Relaxed structures: Ru2Si on Si(001), with segregated Te

The contact is strained to fit the semiconductor's face, in one or more orientations, and the learned potential PET-MAD chose the terminations. DFT then relaxed each cell, with the semiconductor's middle held.

A periodic cell with two interfaces (Ru38Si85Te2), relaxed in r2SCAN:
125
Lattice="7.6929 0 0 0 7.6929 0 -1.2271 2.7295 35.1351" pbc="T T T"
Si 0 1.923 0.68
Si 3.846 1.923 0.68
Si 0 5.77 0.68
Si 3.846 5.77 0.68
Si 1.923 1.923 2.04
Si 5.77 1.923 2.04
Si 1.923 5.77 2.04
Si 5.77 5.77 2.04
Si 1.923 3.846 3.4
Si 5.77 3.846 3.4
Si 1.923 7.693 3.4
Si 5.77 7.693 3.4
Si 0 3.846 4.76
Si 3.846 3.846 4.76
Si 0 7.693 4.76
Si 3.846 7.693 4.76
Si -0.055 1.899 6.136
Si 3.883 1.906 6.119
Si -0.055 5.793 6.136
Si 3.883 5.786 6.12
Si 1.923 1.743 7.399
Si 1.923 5.946 7.399
Si 5.748 1.874 7.577
Si 5.748 5.814 7.578
Te 1.937 3.844 8.845
Si 5.84 3.843 8.857
Si 2.315 7.691 8.948
Si 5.899 7.691 9.091
Si 0.047 1.301 10.526
Ru -0.163 3.841 10.508
Si 0.048 6.381 10.53
Si 4.166 7.689 10.719
Si 4.497 3.841 10.772
Ru 1.839 7.689 11.244
Si 2.055 3.842 11.732
Si 6.251 2.24 12.074
Si 6.248 5.443 12.072
Ru 3.82 2.005 12.213
Ru 3.819 5.677 12.211
Si 1.358 1.785 12.913
Si 1.36 5.899 12.914
Ru -0.381 7.688 12.873
Ru -0.023 3.843 13.305
Si 4.838 7.688 13.341
Si 4.763 3.84 13.626
Ru 2.557 7.688 14.04
Ru 2.493 3.842 14.159
Ru 5.783 1.895 14.388
Ru 5.781 5.787 14.386
Ru 0.717 1.893 15.209
Ru 0.716 5.789 15.21
Si 3.228 1.923 15.512
Si 3.228 5.76 15.512
Si 7.095 7.687 15.812
Si -0.522 3.84 15.856
Ru 4.548 7.688 15.998
Ru 4.589 3.841 16.05
Ru 1.94 3.842 16.826
Ru 1.947 7.69 16.771
Ru 6.291 1.905 17.059
Ru 6.287 5.775 17.057
Ru 3.676 1.93 17.914
Ru 3.675 5.753 17.911
Si 1.107 1.914 18.015
Si 1.109 5.77 18.018
Si 5.005 7.688 18.437
Si 4.971 3.84 18.538
Ru -0.173 3.843 18.639
Ru -0.153 7.687 18.653
Ru 2.446 7.681 19.449
Ru 2.427 3.844 19.479
Ru 5.797 1.901 19.725
Ru 5.794 5.776 19.723
Ru 0.748 1.923 20.541
Si 3.343 1.915 20.581
Ru 0.744 5.764 20.552
Si 3.352 5.765 20.587
Si -0.637 3.837 21.013
Si -0.616 7.692 21.042
Ru 4.556 7.691 21.35
Ru 4.544 3.835 21.354
Ru 2.02 7.701 22.115
Ru 2.009 3.842 22.153
Ru 6.36 1.927 22.435
Ru 6.347 5.758 22.44
Si 1.068 1.928 23.012
Si 1.046 5.77 23.009
Ru 3.712 5.771 23.486
Si 5.277 3.826 23.613
Si 5.309 7.663 23.576
Ru 3.776 1.9 23.652
Ru -0.065 3.833 24.124
Ru -0.027 7.71 24.074
Si 2.585 3.838 24.536
Si 2.527 7.679 24.505
Si 6.726 5.782 24.997
Si 6.623 9.591 25.009
Si 4.495 5.738 25.65
Si 4.526 9.045 25.906
Si 0.969 4.288 26.229
Si 0.93 8.069 26.217
Si 4.451 7.065 27.522
Si 0.742 2.421 27.55
Te 4.492 3.317 27.587
Si 0.727 6.281 27.636
Si 6.421 6.582 28.914
Si 6.603 2.709 29.036
Si 2.617 6.594 28.988
Si 2.47 2.719 29.094
Si 2.619 4.653 30.375
Si 6.466 4.653 30.375
Si 2.619 8.499 30.375
Si 6.466 8.499 30.375
Si 0.696 4.653 31.735
Si 4.543 4.653 31.735
Si 0.696 8.499 31.735
Si 4.543 8.499 31.735
Si 0.696 2.73 33.095
Si 4.543 2.73 33.095
Si 0.696 6.576 33.095
Si 4.543 6.576 33.095
Si 2.619 2.73 34.455
Si 6.466 2.73 34.455
Si 2.619 6.576 34.455
Si 6.466 6.576 34.455
